Relaxed surfaces of Al7Ga2Mn8Sn (Cmcm)

Miller indices refer to the conventional cell with roughly a = 3.9 Å, b = 70.8 Å, c = 3.9 Å. A slab's termination, or an adsorbate's site, needn't be the most stable one. Unless it was free, the lattice is the bulk crystal's, which may come from another functional.

A (130) slab (42 Al, 12 Ga, 48 Mn and 6 Sn atoms), relaxed in r2SCAN with the first 56 atoms held:
108
Lattice="3.9077 0 0 0 36.0621 0 0 0 28.5933" pbc="T T F"
Al 0.977 19.139 11.41
Mn 0.977 31.91 11.533
Al 2.931 8.157 11.58
Mn 2.931 20.912 11.701
Ga 2.931 33.695 11.826
Mn 0.977 9.946 11.875
Al 0.977 22.693 11.994
Al 2.931 11.708 12.164
Sn 0.977 35.793 12.172
Mn 2.931 24.473 12.287
Mn 0.977 13.488 12.457
Sn 2.931 2.168 12.572
Al 0.977 26.253 12.579
Al 2.931 15.269 12.75
Ga 0.977 4.266 12.917
Mn 2.931 28.015 12.869
Mn 0.977 17.049 13.043
Mn 2.931 6.052 13.211
Al 0.977 29.804 13.163
Al 2.931 18.822 13.334
Al 0.977 7.839 13.505
Mn 2.931 31.609 13.46
Mn 0.977 20.595 13.626
Mn 2.931 9.629 13.799
Ga 0.977 33.397 13.754
Al 2.931 22.376 13.919
Al 0.977 11.392 14.089
Mn 0.977 24.16 14.212
Mn 2.931 13.168 14.381
Al 2.931 25.936 14.504
Al 0.977 14.952 14.675
Ga 2.931 3.932 14.839
Mn 0.977 27.699 14.794
Mn 2.931 16.733 14.967
Mn 0.977 5.719 15.133
Al 2.931 29.489 15.088
Al 0.977 18.506 15.259
Al 2.931 7.524 15.43
Mn 0.977 31.276 15.382
Mn 2.931 20.279 15.551
Mn 0.977 9.313 15.724
Ga 2.931 33.062 15.676
Al 0.977 22.059 15.843
Al 2.931 11.075 16.014
Sn 0.977 35.16 16.021
Mn 2.931 23.84 16.136
Mn 0.977 12.855 16.307
Sn 2.931 1.535 16.422
Al 0.977 25.62 16.429
Al 2.931 14.636 16.599
Mn 2.931 27.382 16.719
Ga 0.977 3.633 16.767
Mn 0.977 16.416 16.892
Al 0.977 29.171 17.013
Mn 2.931 5.419 17.06
Al 2.931 18.189 17.184
Ga 2.931 5.455 7.023
Mn 0.977 7.117 7.389
Al 2.931 8.817 7.689
Mn 0.977 10.534 7.987
Al 2.931 12.31 8.266
Mn 0.977 14.123 8.487
Sn 2.931 2.997 8.567
Al 2.931 15.914 8.849
Ga 0.977 4.983 8.978
Mn 0.977 17.704 9.109
Mn 2.931 6.662 9.429
Al 2.931 19.473 9.454
Al 0.977 8.486 9.661
Mn 0.977 21.245 9.716
Mn 2.931 10.279 9.968
Al 2.931 23.013 10.048
Al 0.977 12.033 10.206
Mn 0.977 24.808 10.298
Mn 2.931 13.8 10.492
Al 2.931 26.593 10.638
Al 0.977 15.583 10.781
Mn 0.977 28.368 10.916
Ga 2.931 4.544 10.959
Mn 2.931 17.362 11.09
Al 2.931 30.136 11.197
Mn 0.977 6.37 11.325
Mn 2.931 30.959 17.268
Al 0.977 7.192 17.396
Mn 0.977 19.966 17.503
Ga 0.977 32.783 17.634
Mn 2.931 8.96 17.677
Al 2.931 21.745 17.812
Al 0.977 10.736 17.955
Mn 0.977 23.528 18.102
Mn 2.931 12.52 18.295
Al 2.931 25.295 18.387
Al 0.977 14.316 18.545
Mn 0.977 27.05 18.625
Mn 2.931 16.083 18.878
Al 2.931 28.843 18.933
Al 0.977 17.856 19.14
Mn 0.977 30.667 19.166
Mn 2.931 19.624 19.485
Ga 2.931 32.346 19.615
Al 0.977 21.415 19.745
Sn 0.977 34.331 20.023
Mn 2.931 23.205 20.106
Al 0.977 25.019 20.327
Mn 2.931 26.793 20.606
Al 0.977 28.512 20.905
Mn 2.931 30.212 21.206
Ga 0.977 31.875 21.571
